Relaxed structures from a DFT study of an adlayer of Cp on Si-terminated HfSi(210) (axes b < c < a)

They can include metastable forms and reference structures, such as a clean host or a free molecule. Learned potentials proposed many of the starting structures, and made any amorphous part.

A slab (C5H5Hf48Si48), relaxed in rev-vdW-DF2 with the first 40 atoms held:
106
Lattice="14.6273 0 0 -0.3528 14.6231 0 0 0 25" pbc="T T F"
Si 0.354 1.42 6
Si 6.852 2.216 6
Si 11.236 5.076 6
Si 3.107 5.872 6
Si 7.491 8.732 6
Si 13.99 9.527 6
Si 3.746 12.387 6
Si 10.244 13.183 6
Hf 12.425 0.544 6.156
Hf 2.293 3.295 6.156
Hf 8.68 4.2 6.156
Hf 13.176 6.951 6.156
Hf 4.935 7.856 6.156
Hf 9.431 10.607 6.156
Hf 1.19 11.512 6.156
Hf 5.686 14.262 6.156
Hf 9.094 0.878 6.669
Hf 13.59 3.629 6.669
Hf 5.349 4.534 6.669
Hf 9.845 7.285 6.669
Hf 1.604 8.19 6.669
Hf 6.1 10.94 6.669
Hf 12.486 11.846 6.669
Hf 2.355 14.596 6.669
Si 4.535 1.957 6.825
Si 11.034 2.753 6.825
Si 0.79 5.613 6.825
Si 7.289 6.409 6.825
Si 11.673 9.269 6.825
Si 3.543 10.065 6.825
Si 7.928 12.925 6.825
Si -0.201 13.721 6.825
Si 4.901 0.217 8.543
Si 9.285 3.077 8.543
Si 1.156 3.873 8.543
Si 5.54 6.732 8.543
Si 12.038 7.528 8.543
Si 1.795 10.388 8.543
Si 8.293 11.184 8.543
Si 12.677 14.044 8.543
Hf 6.719 2.207 8.741
Hf 0.35 1.286 8.754
Hf 11.239 4.941 8.756
Hf 2.993 5.844 8.785
Hf 7.487 8.602 8.752
Hf 13.857 9.519 8.761
Hf 3.743 12.254 8.764
Hf 10.105 13.181 8.762
Hf 3.39 2.553 9.211
Hf 7.922 5.279 9.217
Hf 14.273 6.212 9.243
Hf 4.173 8.934 9.248
Hf 10.529 9.87 9.241
Hf 0.421 12.59 9.244
Hf 6.786 13.526 9.242
Hf 11.657 1.626 9.252
Si 9.764 7.251 9.341
Si 2.269 14.55 9.346
Si 9.058 0.803 9.355
Si 13.507 3.59 9.354
Si 1.575 8.098 9.351
Si 6.018 10.904 9.354
Si 12.448 11.763 9.354
Si 5.35 4.428 9.485
Hf 4.801 0.221 11.178
Hf 9.312 2.998 11.185
Hf 1.081 3.885 11.174
Hf 5.543 6.669 11.197
Hf 11.955 7.54 11.184
Hf 1.807 10.3 11.186
Hf 8.206 11.201 11.186
Hf 12.683 13.961 11.187
Si 7.373 1.085 11.291
Si 13.83 1.933 11.358
Si 3.671 4.741 11.404
Si 10.093 5.591 11.366
Si -0.101 8.391 11.368
Si 6.346 9.248 11.368
Si 10.776 12.049 11.368
Si 2.597 12.889 11.374
Hf 1.474 0.586 11.609
Hf 12.376 4.258 11.622
Hf 2.266 6.994 11.63
Hf 8.635 7.915 11.61
Hf 13.14 10.646 11.624
Hf 4.888 11.581 11.627
Hf 9.398 14.304 11.618
Si 7.772 5.356 11.945
Si 3.338 2.41 11.961
Si 11.508 1.645 12.063
Si 14.297 6.067 12.058
Si 4.028 8.962 12.063
Si 10.551 9.722 12.057
Si 0.272 12.605 12.058
Si 6.81 13.398 12.053
Hf 6.019 3.262 12.227
H 7.538 1.264 14.28
C 6.882 2.127 14.342
H 4.854 1.19 14.391
C 5.467 2.088 14.389
C 7.291 3.483 14.418
C 4.993 3.429 14.493
H 8.319 3.836 14.457
C 6.121 4.292 14.508
H 3.956 3.738 14.587
H 6.097 5.373 14.616

A slab (C5H5Hf48Si48), relaxed in rev-vdW-DF2 with the first 40 atoms held:
106
Lattice="14.6273 0 0 -0.3528 14.6231 0 0 0 25" pbc="T T F"
Si 0.354 1.42 6
Si 6.852 2.216 6
Si 11.236 5.076 6
Si 3.107 5.872 6
Si 7.491 8.732 6
Si 13.99 9.527 6
Si 3.746 12.387 6
Si 10.244 13.183 6
Hf 12.425 0.544 6.156
Hf 2.293 3.295 6.156
Hf 8.68 4.2 6.156
Hf 13.176 6.951 6.156
Hf 4.935 7.856 6.156
Hf 9.431 10.607 6.156
Hf 1.19 11.512 6.156
Hf 5.686 14.262 6.156
Hf 9.094 0.878 6.669
Hf 13.59 3.629 6.669
Hf 5.349 4.534 6.669
Hf 9.845 7.285 6.669
Hf 1.604 8.19 6.669
Hf 6.1 10.94 6.669
Hf 12.486 11.846 6.669
Hf 2.355 14.596 6.669
Si 4.535 1.957 6.825
Si 11.034 2.753 6.825
Si 0.79 5.613 6.825
Si 7.289 6.409 6.825
Si 11.673 9.269 6.825
Si 3.543 10.065 6.825
Si 7.928 12.925 6.825
Si -0.201 13.721 6.825
Si 4.901 0.217 8.543
Si 9.285 3.077 8.543
Si 1.156 3.873 8.543
Si 5.54 6.732 8.543
Si 12.038 7.528 8.543
Si 1.795 10.388 8.543
Si 8.293 11.184 8.543
Si 12.677 14.044 8.543
Hf 6.719 2.207 8.741
Hf 0.351 1.286 8.754
Hf 11.239 4.941 8.757
Hf 2.992 5.844 8.785
Hf 7.487 8.602 8.752
Hf 13.857 9.519 8.761
Hf 3.743 12.254 8.765
Hf 10.105 13.181 8.762
Hf 3.391 2.553 9.21
Hf 7.922 5.279 9.218
Hf 14.273 6.212 9.243
Hf 4.173 8.934 9.248
Hf 10.528 9.87 9.241
Hf 0.421 12.59 9.244
Hf 6.786 13.526 9.242
Hf 11.657 1.626 9.252
Si 9.764 7.251 9.342
Si 2.269 14.55 9.347
Si 9.059 0.803 9.355
Si 13.507 3.59 9.354
Si 1.575 8.098 9.351
Si 6.018 10.904 9.355
Si 12.449 11.763 9.354
Si 5.35 4.429 9.485
Hf 4.802 0.221 11.179
Hf 9.313 2.997 11.184
Hf 1.081 3.884 11.174
Hf 5.542 6.669 11.197
Hf 11.955 7.54 11.184
Hf 1.807 10.3 11.186
Hf 8.206 11.202 11.186
Hf 12.684 13.96 11.187
Si 7.374 1.085 11.289
Si 13.83 1.932 11.358
Si 3.67 4.742 11.403
Si 10.093 5.591 11.368
Si -0.102 8.39 11.368
Si 6.345 9.249 11.367
Si 10.777 12.048 11.367
Si 2.598 12.889 11.374
Hf 1.476 0.586 11.61
Hf 12.376 4.257 11.622
Hf 2.265 6.994 11.63
Hf 8.635 7.915 11.61
Hf 13.14 10.646 11.624
Hf 4.888 11.581 11.628
Hf 9.399 14.303 11.617
Si 7.77 5.357 11.945
Si 3.339 2.409 11.958
Si 11.508 1.644 12.063
Si 14.297 6.067 12.058
Si 4.028 8.962 12.063
Si 10.551 9.722 12.056
Si 0.272 12.605 12.058
Si 6.811 13.399 12.055
Hf 6.02 3.264 12.226
H 5.184 1.001 14.327
H 7.824 1.525 14.278
C 7.029 2.264 14.337
C 5.638 1.989 14.35
C 4.949 3.231 14.476
C 7.204 3.667 14.453
H 8.157 4.183 14.521
C 5.918 4.269 14.526
H 3.875 3.363 14.574
H 5.712 5.33 14.641

A slab (C5H5Hf48Si48), relaxed in rev-vdW-DF2 with the first 40 atoms held:
106
Lattice="14.6273 0 0 -0.3528 14.6231 0 0 0 25" pbc="T T F"
Si 0.354 1.42 6
Si 6.852 2.216 6
Si 11.236 5.076 6
Si 3.107 5.872 6
Si 7.491 8.732 6
Si 13.99 9.527 6
Si 3.746 12.387 6
Si 10.244 13.183 6
Hf 12.425 0.544 6.156
Hf 2.293 3.295 6.156
Hf 8.68 4.2 6.156
Hf 13.176 6.951 6.156
Hf 4.935 7.856 6.156
Hf 9.431 10.607 6.156
Hf 1.19 11.512 6.156
Hf 5.686 14.262 6.156
Hf 9.094 0.878 6.669
Hf 13.59 3.629 6.669
Hf 5.349 4.534 6.669
Hf 9.845 7.285 6.669
Hf 1.604 8.19 6.669
Hf 6.1 10.94 6.669
Hf 12.486 11.846 6.669
Hf 2.355 14.596 6.669
Si 4.535 1.957 6.825
Si 11.034 2.753 6.825
Si 0.79 5.613 6.825
Si 7.289 6.409 6.825
Si 11.673 9.269 6.825
Si 3.543 10.065 6.825
Si 7.928 12.925 6.825
Si -0.201 13.721 6.825
Si 4.901 0.217 8.543
Si 9.285 3.077 8.543
Si 1.156 3.873 8.543
Si 5.54 6.732 8.543
Si 12.038 7.528 8.543
Si 1.795 10.388 8.543
Si 8.293 11.184 8.543
Si 12.677 14.044 8.543
Hf 13.856 9.518 8.741
Hf 0.349 1.29 8.752
Hf 6.719 2.208 8.761
Hf 11.233 4.942 8.765
Hf 2.968 5.869 8.762
Hf 7.488 8.598 8.754
Hf 3.749 12.253 8.757
Hf 10.13 13.155 8.785
Hf 11.663 1.622 9.248
Hf 3.391 2.558 9.241
Hf 7.911 5.279 9.244
Hf 14.276 6.214 9.242
Hf 10.528 9.865 9.211
Hf 0.432 12.59 9.218
Hf 6.783 13.524 9.243
Si 9.759 7.238 9.346
Hf 4.167 8.938 9.252
Si 2.274 14.562 9.341
Si 9.065 0.787 9.351
Si 13.508 3.592 9.354
Si 5.311 4.452 9.354
Si 1.568 8.115 9.355
Si 6.017 10.901 9.354
Si 12.487 11.74 9.485
Hf 4.818 0.229 11.184
Hf 9.297 2.988 11.186
Hf 1.069 3.89 11.186
Hf 5.546 6.649 11.187
Hf 11.939 7.533 11.178
Hf 1.822 10.31 11.184
Hf 8.218 11.197 11.174
Hf 12.68 13.981 11.197
Si -0.117 8.397 11.291
Si 7.389 1.079 11.368
Si 13.835 1.937 11.368
Si 3.639 4.737 11.368
Si 10.087 5.578 11.374
Si 6.34 9.244 11.357
Si 10.808 12.053 11.403
Si 2.603 12.903 11.367
Hf 1.498 0.604 11.61
Hf 6.002 3.335 11.624
Hf 12.378 4.269 11.627
Hf 2.261 6.993 11.617
Hf 8.612 7.898 11.609
Hf 4.886 11.569 11.622
Hf 9.403 14.305 11.63
Si 0.282 12.668 11.945
Si 10.475 9.722 11.96
Si 11.518 1.65 12.063
Si 3.414 2.411 12.057
Si 7.762 5.293 12.058
Si 14.3 6.087 12.054
Si 4.018 8.957 12.063
Si 6.807 13.379 12.058
Hf 13.156 10.575 12.226
H 0.127 8.644 14.283
C 14.058 9.476 14.343
H 12.073 8.448 14.374
C 12.645 9.373 14.379
C -0.222 10.848 14.428
C 12.112 10.691 14.485
H 0.788 11.246 14.476
C 13.2 11.604 14.511
H 11.062 10.953 14.579
H 13.127 12.683 14.619

A slab (C5H5Hf48Si48), relaxed in rev-vdW-DF2 with the first 40 atoms held:
106
Lattice="14.6273 0 0 -0.3528 14.6231 0 0 0 25" pbc="T T F"
Si 0.354 1.42 6
Si 6.852 2.216 6
Si 11.236 5.076 6
Si 3.107 5.872 6
Si 7.491 8.732 6
Si 13.99 9.527 6
Si 3.746 12.387 6
Si 10.244 13.183 6
Hf 12.425 0.544 6.156
Hf 2.293 3.295 6.156
Hf 8.68 4.2 6.156
Hf 13.176 6.951 6.156
Hf 4.935 7.856 6.156
Hf 9.431 10.607 6.156
Hf 1.19 11.512 6.156
Hf 5.686 14.262 6.156
Hf 9.094 0.878 6.669
Hf 13.59 3.629 6.669
Hf 5.349 4.534 6.669
Hf 9.845 7.285 6.669
Hf 1.604 8.19 6.669
Hf 6.1 10.94 6.669
Hf 12.486 11.846 6.669
Hf 2.355 14.596 6.669
Si 4.535 1.957 6.825
Si 11.034 2.753 6.825
Si 0.79 5.613 6.825
Si 7.289 6.409 6.825
Si 11.673 9.269 6.825
Si 3.543 10.065 6.825
Si 7.928 12.925 6.825
Si -0.201 13.721 6.825
Si 4.901 0.217 8.543
Si 9.285 3.077 8.543
Si 1.156 3.873 8.543
Si 5.54 6.732 8.543
Si 12.038 7.528 8.543
Si 1.795 10.388 8.543
Si 8.293 11.184 8.543
Si 12.677 14.044 8.543
Hf 0.348 1.287 8.741
Hf 6.723 2.208 8.752
Hf 11.237 4.936 8.762
Hf 2.973 5.871 8.757
Hf 7.486 8.598 8.761
Hf 13.856 9.521 8.754
Hf 3.721 12.272 8.785
Hf 10.111 13.177 8.765
Hf 11.662 1.627 9.242
Hf 3.39 2.563 9.218
Hf 7.917 5.28 9.241
Hf 4.17 8.935 9.243
Hf 10.528 9.864 9.244
Hf 0.422 12.591 9.21
Hf 6.782 13.527 9.248
Si 5.317 4.452 9.342
Hf 14.276 6.209 9.252
Si 12.442 11.759 9.347
Si 9.06 0.795 9.354
Si 13.516 3.592 9.355
Si 9.764 7.245 9.354
Si 1.567 8.106 9.354
Si 6.009 10.909 9.351
Si 2.25 14.595 9.484
Hf 4.838 0.217 11.197
Hf 9.305 2.99 11.186
Hf 1.075 3.899 11.184
Hf 5.554 6.649 11.184
Hf 11.954 7.533 11.187
Hf 1.809 10.314 11.174
Hf 8.204 11.194 11.186
Hf 12.683 13.946 11.179
Si 13.839 1.914 11.29
Si 7.397 1.083 11.367
Si 3.65 4.741 11.369
Si 10.089 5.58 11.368
Si -0.098 8.389 11.358
Si 6.342 9.24 11.368
Si 10.774 12.047 11.375
Si 2.604 12.922 11.403
Hf 6.009 3.339 11.61
Hf 12.377 4.257 11.617
Hf 2.261 6.991 11.622
Hf 8.63 7.909 11.624
Hf 13.129 10.629 11.61
Hf 4.889 11.573 11.63
Hf 9.411 14.306 11.628
Si 3.472 2.413 11.945
Si 0.279 12.535 11.958
Si 11.535 1.649 12.055
Si 7.769 5.299 12.056
Si 14.298 6.06 12.063
Si 4.024 8.955 12.058
Si 10.546 9.716 12.058
Si 6.813 13.382 12.063
Hf 1.424 0.612 12.225
C 0.158 0.203 14.35
C 0.406 1.6 14.339
H 14.28 2.381 14.282
H 13.453 14.352 14.326
C 2.432 0.526 14.523
C 1.805 1.801 14.453
H 2.303 2.764 14.523
C 1.06 14.161 14.473
H 3.498 0.342 14.638
H 1.212 13.09 14.571

A slab (C10H10Hf48Si48), relaxed in rev-vdW-DF2 with the first 40 atoms held:
116
Lattice="14.6273 0 0 -0.3528 14.6231 0 0 0 25" pbc="T T F"
Si 0.354 1.42 6
Si 6.852 2.216 6
Si 11.236 5.076 6
Si 3.107 5.872 6
Si 7.491 8.732 6
Si 13.99 9.527 6
Si 3.746 12.387 6
Si 10.244 13.183 6
Hf 12.425 0.544 6.156
Hf 2.293 3.295 6.156
Hf 8.68 4.2 6.156
Hf 13.176 6.951 6.156
Hf 4.935 7.856 6.156
Hf 9.431 10.607 6.156
Hf 1.19 11.512 6.156
Hf 5.686 14.262 6.156
Hf 9.094 0.878 6.669
Hf 13.59 3.629 6.669
Hf 5.349 4.534 6.669
Hf 9.845 7.285 6.669
Hf 1.604 8.19 6.669
Hf 6.1 10.94 6.669
Hf 12.486 11.846 6.669
Hf 2.355 14.596 6.669
Si 4.535 1.957 6.825
Si 11.034 2.753 6.825
Si 0.79 5.613 6.825
Si 7.289 6.409 6.825
Si 11.673 9.269 6.825
Si 3.543 10.065 6.825
Si 7.928 12.925 6.825
Si -0.201 13.721 6.825
Si 4.901 0.217 8.543
Si 9.285 3.077 8.543
Si 1.156 3.873 8.543
Si 5.54 6.732 8.543
Si 12.038 7.528 8.543
Si 1.795 10.388 8.543
Si 8.293 11.184 8.543
Si 12.677 14.044 8.543
Hf 0.348 1.29 8.744
Hf 2.974 5.869 8.733
Hf 6.719 2.213 8.755
Hf 11.237 4.938 8.756
Hf 7.492 8.6 8.756
Hf 13.878 9.498 8.779
Hf 3.72 12.279 8.775
Hf 10.114 13.176 8.765
Hf 11.662 1.625 9.242
Hf 3.393 2.57 9.218
Hf 7.916 5.282 9.248
Hf 14.277 6.207 9.217
Hf 4.18 8.934 9.216
Hf 10.527 9.866 9.242
Hf 0.427 12.588 9.211
Hf 6.782 13.532 9.243
Si 13.51 3.585 9.348
Si 5.319 4.46 9.342
Si 6.01 10.917 9.338
Si 12.452 11.749 9.342
Si 9.061 0.796 9.354
Si 9.762 7.246 9.353
Si 1.608 8.082 9.485
Si 2.249 14.601 9.485
Hf 4.836 0.233 11.197
Hf 9.304 2.995 11.187
Hf 1.064 3.901 11.176
Hf 5.575 6.661 11.181
Hf 11.966 7.54 11.175
Hf 1.804 10.337 11.181
Hf 8.21 11.204 11.184
Hf 12.69 13.945 11.178
Si 13.842 1.912 11.299
Si 3.64 4.75 11.281
Si 7.399 1.087 11.369
Si 10.087 5.59 11.36
Si -0.065 8.395 11.398
Si 6.349 9.255 11.372
Si 10.78 12.047 11.377
Si 2.605 12.936 11.401
Hf 6.009 3.342 11.603
Hf 12.358 4.243 11.603
Hf 8.631 7.912 11.62
Hf 13.137 10.632 11.611
Hf 4.892 11.579 11.613
Hf 9.409 14.305 11.626
Si 4.032 9.013 11.943
Si 3.468 2.444 11.95
Si 14.22 6.064 11.965
Si 0.286 12.546 11.963
Si 11.534 1.641 12.056
Si 7.766 5.3 12.062
Si 10.546 9.721 12.059
Si 6.811 13.389 12.062
Hf 1.426 0.624 12.239
Hf 2.275 6.918 12.225
H 14.303 2.383 14.313
H 3.837 4.961 14.277
C 3.155 5.805 14.345
H 13.461 14.361 14.342
C 0.169 0.204 14.368
C 0.428 1.6 14.365
H 1.14 4.827 14.383
C 1.74 5.733 14.384
C 3.531 7.169 14.426
C 2.447 0.51 14.534
C 1.829 1.788 14.477
H 2.34 2.743 14.55
C 1.235 7.063 14.488
H 4.55 7.545 14.467
C 2.343 7.951 14.51
C 1.067 14.153 14.481
H 3.512 0.318 14.64
H 0.19 7.347 14.578
H 2.293 9.031 14.614
H 1.212 13.08 14.567

A slab (C10H10Hf48Si48), relaxed in rev-vdW-DF2 with the first 40 atoms held:
116
Lattice="14.6273 0 0 -0.3528 14.6231 0 0 0 25" pbc="T T F"
Si 0.354 1.42 6
Si 6.852 2.216 6
Si 11.236 5.076 6
Si 3.107 5.872 6
Si 7.491 8.732 6
Si 13.99 9.527 6
Si 3.746 12.387 6
Si 10.244 13.183 6
Hf 12.425 0.544 6.156
Hf 2.293 3.295 6.156
Hf 8.68 4.2 6.156
Hf 13.176 6.951 6.156
Hf 4.935 7.856 6.156
Hf 9.431 10.607 6.156
Hf 1.19 11.512 6.156
Hf 5.686 14.262 6.156
Hf 9.094 0.878 6.669
Hf 13.59 3.629 6.669
Hf 5.349 4.534 6.669
Hf 9.845 7.285 6.669
Hf 1.604 8.19 6.669
Hf 6.1 10.94 6.669
Hf 12.486 11.846 6.669
Hf 2.355 14.596 6.669
Si 4.535 1.957 6.825
Si 11.034 2.753 6.825
Si 0.79 5.613 6.825
Si 7.289 6.409 6.825
Si 11.673 9.269 6.825
Si 3.543 10.065 6.825
Si 7.928 12.925 6.825
Si -0.201 13.721 6.825
Si 4.901 0.217 8.543
Si 9.285 3.077 8.543
Si 1.156 3.873 8.543
Si 5.54 6.732 8.543
Si 12.038 7.528 8.543
Si 1.795 10.388 8.543
Si 8.293 11.184 8.543
Si 12.677 14.044 8.543
Hf 11.231 4.949 8.746
Hf 2.976 5.861 8.741
Hf 3.741 12.261 8.746
Hf 10.114 13.173 8.741
Hf 0.356 1.289 8.761
Hf 6.733 2.193 8.785
Hf 7.494 8.601 8.761
Hf 13.87 9.505 8.785
Hf 11.666 1.621 9.217
Hf 3.393 2.562 9.241
Hf 14.274 6.214 9.207
Hf 4.176 8.933 9.217
Hf 10.53 9.874 9.241
Hf 6.784 13.526 9.207
Si 13.505 3.59 9.334
Hf 7.918 5.281 9.254
Si 6.014 10.902 9.334
Hf 0.428 12.592 9.254
Si 5.323 4.45 9.352
Si 9.761 7.251 9.354
Si 12.46 11.762 9.352
Si 2.271 14.562 9.354
Si 9.096 0.773 9.483
Si 1.606 8.085 9.483
Hf 4.827 0.243 11.173
Hf 9.286 3.02 11.197
Hf 1.059 3.885 11.177
Hf 5.573 6.654 11.182
Hf 11.964 7.555 11.173
Hf 1.796 10.331 11.197
Hf 8.197 11.196 11.177
Hf 12.71 13.965 11.182
Si 3.633 4.743 11.291
Si 10.771 12.055 11.291
Si 7.415 1.092 11.4
Si 13.839 1.937 11.381
Si 10.088 5.605 11.36
Si -0.075 8.403 11.4
Si 6.349 9.248 11.381
Si 2.598 12.916 11.36
Hf 1.496 0.618 11.623
Hf 6.011 3.341 11.622
Hf 12.361 4.249 11.593
Hf 8.633 7.929 11.623
Hf 13.148 10.652 11.622
Hf 4.87 11.56 11.593
Si 11.514 1.697 11.946
Si 4.024 9.009 11.946
Si 14.217 6.072 11.954
Si 6.727 13.383 11.954
Si 3.418 2.44 12.055
Si 7.771 5.308 12.069
Si 10.555 9.752 12.055
Si 0.28 12.62 12.069
Hf 2.271 6.925 12.218
Hf 9.408 14.236 12.218
H 1.374 4.689 14.327
H 4.027 5.15 14.282
C 1.852 5.666 14.349
C 3.25 5.908 14.338
H 8.523 11.994 14.324
H 11.173 12.47 14.282
C 8.996 12.973 14.348
C 10.392 13.223 14.338
C 10.945 0 14.447
C 3.458 7.306 14.446
H 11.907 0.499 14.514
C 9.669 0.626 14.514
C 1.192 6.925 14.465
H 4.423 7.801 14.512
C 2.185 7.94 14.513
C 8.329 14.228 14.465
H 9.483 1.691 14.625
H 0.121 7.082 14.556
H 2.005 9.006 14.624
H 7.257 14.38 14.556

A slab (C10H10Hf48Si48), relaxed in rev-vdW-DF2 with the first 40 atoms held:
116
Lattice="14.6273 0 0 -0.3528 14.6231 0 0 0 25" pbc="T T F"
Si 0.354 1.42 6
Si 6.852 2.216 6
Si 11.236 5.076 6
Si 3.107 5.872 6
Si 7.491 8.732 6
Si 13.99 9.527 6
Si 3.746 12.387 6
Si 10.244 13.183 6
Hf 12.425 0.544 6.156
Hf 2.293 3.295 6.156
Hf 8.68 4.2 6.156
Hf 13.176 6.951 6.156
Hf 4.935 7.856 6.156
Hf 9.431 10.607 6.156
Hf 1.19 11.512 6.156
Hf 5.686 14.262 6.156
Hf 9.094 0.878 6.669
Hf 13.59 3.629 6.669
Hf 5.349 4.534 6.669
Hf 9.845 7.285 6.669
Hf 1.604 8.19 6.669
Hf 6.1 10.94 6.669
Hf 12.486 11.846 6.669
Hf 2.355 14.596 6.669
Si 4.535 1.957 6.825
Si 11.034 2.753 6.825
Si 0.79 5.613 6.825
Si 7.289 6.409 6.825
Si 11.673 9.269 6.825
Si 3.543 10.065 6.825
Si 7.928 12.925 6.825
Si -0.201 13.721 6.825
Si 4.901 0.217 8.543
Si 9.285 3.077 8.543
Si 1.156 3.873 8.543
Si 5.54 6.732 8.543
Si 12.038 7.528 8.543
Si 1.795 10.388 8.543
Si 8.293 11.184 8.543
Si 12.677 14.044 8.543
Hf 0.348 1.29 8.745
Hf 2.974 5.869 8.733
Hf 6.719 2.213 8.755
Hf 11.237 4.938 8.756
Hf 7.492 8.6 8.756
Hf 13.878 9.498 8.779
Hf 3.72 12.279 8.775
Hf 10.114 13.175 8.765
Hf 11.662 1.625 9.242
Hf 3.393 2.57 9.218
Hf 7.916 5.282 9.247
Hf 14.277 6.207 9.216
Hf 4.18 8.934 9.216
Hf 10.527 9.866 9.242
Hf 0.427 12.588 9.21
Hf 6.782 13.531 9.243
Si 13.511 3.585 9.348
Si 5.319 4.46 9.342
Si 6.01 10.917 9.338
Si 12.452 11.749 9.342
Si 9.061 0.796 9.354
Si 9.762 7.246 9.353
Si 1.608 8.082 9.484
Si 2.249 14.601 9.485
Hf 4.836 0.233 11.197
Hf 9.305 2.995 11.187
Hf 1.065 3.901 11.177
Hf 5.576 6.661 11.181
Hf 11.966 7.54 11.175
Hf 1.804 10.337 11.182
Hf 8.209 11.203 11.184
Hf 12.689 13.945 11.178
Si 13.843 1.912 11.3
Si 3.641 4.75 11.281
Si 7.399 1.087 11.369
Si 10.088 5.59 11.36
Si -0.066 8.396 11.397
Si 6.349 9.255 11.373
Si 10.78 12.047 11.377
Si 2.605 12.936 11.401
Hf 6.01 3.341 11.602
Hf 12.359 4.243 11.604
Hf 8.631 7.912 11.62
Hf 13.136 10.632 11.611
Hf 4.892 11.579 11.613
Hf 9.409 14.305 11.626
Si 4.032 9.014 11.944
Si 3.469 2.444 11.951
Si 14.22 6.064 11.963
Si 0.285 12.547 11.962
Si 11.534 1.641 12.056
Si 7.766 5.3 12.062
Si 10.546 9.721 12.059
Si 6.811 13.389 12.062
Hf 1.427 0.623 12.242
Hf 2.275 6.919 12.223
H 14.376 2.442 14.318
H 3.955 5.066 14.278
C 3.215 5.86 14.343
H 13.428 14.441 14.335
C 0.154 0.244 14.365
C 0.468 1.629 14.368
H 1.271 4.745 14.352
C 1.807 5.691 14.366
C 3.494 7.247 14.442
C 2.442 0.458 14.539
C 1.876 1.76 14.486
C 1.211 6.981 14.478
H 4.484 7.692 14.496
C 2.255 7.944 14.516
C 1.023 14.143 14.481
H 3.498 0.223 14.646
H 2.427 2.692 14.564
H 0.149 7.192 14.569
H 2.13 9.018 14.623
H 1.124 13.065 14.568

A slab (C10H10Hf48Si48), relaxed in rev-vdW-DF2 with the first 40 atoms held:
116
Lattice="14.6273 0 0 -0.3528 14.6231 0 0 0 25" pbc="T T F"
Si 0.354 1.42 6
Si 6.852 2.216 6
Si 11.236 5.076 6
Si 3.107 5.872 6
Si 7.491 8.732 6
Si 13.99 9.527 6
Si 3.746 12.387 6
Si 10.244 13.183 6
Hf 12.425 0.544 6.156
Hf 2.293 3.295 6.156
Hf 8.68 4.2 6.156
Hf 13.176 6.951 6.156
Hf 4.935 7.856 6.156
Hf 9.431 10.607 6.156
Hf 1.19 11.512 6.156
Hf 5.686 14.262 6.156
Hf 9.094 0.878 6.669
Hf 13.59 3.629 6.669
Hf 5.349 4.534 6.669
Hf 9.845 7.285 6.669
Hf 1.604 8.19 6.669
Hf 6.1 10.94 6.669
Hf 12.486 11.846 6.669
Hf 2.355 14.596 6.669
Si 4.535 1.957 6.825
Si 11.034 2.753 6.825
Si 0.79 5.613 6.825
Si 7.289 6.409 6.825
Si 11.673 9.269 6.825
Si 3.543 10.065 6.825
Si 7.928 12.925 6.825
Si -0.201 13.721 6.825
Si 4.901 0.217 8.543
Si 9.285 3.077 8.543
Si 1.156 3.873 8.543
Si 5.54 6.732 8.543
Si 12.038 7.528 8.543
Si 1.795 10.388 8.543
Si 8.293 11.184 8.543
Si 12.677 14.044 8.543
Hf 0.349 1.294 8.745
Hf 6.722 2.205 8.741
Hf 7.486 8.605 8.745
Hf 13.859 9.517 8.741
Hf 11.239 4.945 8.76
Hf 2.989 5.849 8.785
Hf 3.749 12.256 8.76
Hf 10.126 13.16 8.785
Hf 3.392 2.558 9.208
Hf 7.921 5.277 9.217
Hf 14.275 6.218 9.24
Hf 10.529 9.87 9.208
Hf 0.431 12.588 9.217
Hf 6.785 13.529 9.24
Hf 11.663 1.625 9.254
Si 9.76 7.246 9.334
Hf 4.173 8.936 9.254
Si 2.269 14.557 9.333
Si 9.068 0.794 9.352
Si 13.506 3.595 9.354
Si 1.578 8.106 9.352
Si 6.016 10.906 9.354
Si 5.351 4.429 9.483
Si 12.488 11.74 9.483
Hf 4.804 0.229 11.176
Hf 9.318 2.998 11.183
Hf 1.082 3.899 11.173
Hf 5.542 6.675 11.197
Hf 11.941 7.54 11.176
Hf 1.828 10.31 11.183
Hf 8.219 11.21 11.173
Hf 12.679 13.987 11.197
Si 7.379 1.086 11.291
Si -0.111 8.398 11.291
Si 13.833 1.949 11.36
Si 3.671 4.747 11.402
Si 10.094 5.593 11.378
Si 6.343 9.26 11.36
Si 10.808 12.058 11.402
Si 2.604 12.904 11.378
Hf 1.478 0.593 11.593
Hf 12.378 4.273 11.623
Hf 2.267 6.996 11.622
Hf 8.616 7.904 11.593
Hf 4.887 11.585 11.623
Hf 9.404 14.308 11.622
Si 7.77 5.352 11.946
Si 0.28 12.664 11.946
Si 3.335 2.416 11.957
Si 10.472 9.728 11.957
Si 11.516 1.652 12.069
Si 14.3 6.095 12.054
Si 4.026 8.964 12.069
Si 6.81 13.406 12.054
Hf 6.017 3.266 12.219
Hf 13.155 10.577 12.219
H 7.581 1.307 14.276
C 6.9 2.152 14.338
H 0.1 8.626 14.276
C 14.042 9.467 14.338
H 4.898 1.158 14.371
C 5.486 2.073 14.376
C 7.271 3.518 14.421
H 12.044 8.464 14.369
C 12.628 9.381 14.375
C -0.221 10.835 14.422
C 4.975 3.4 14.48
H 8.288 3.898 14.465
C 6.079 4.294 14.505
C 12.111 10.706 14.48
H 0.794 11.22 14.467
C 13.211 11.605 14.505
H 3.929 3.68 14.571
H 6.024 5.374 14.612
H 11.064 10.982 14.57
H 13.151 12.685 14.612
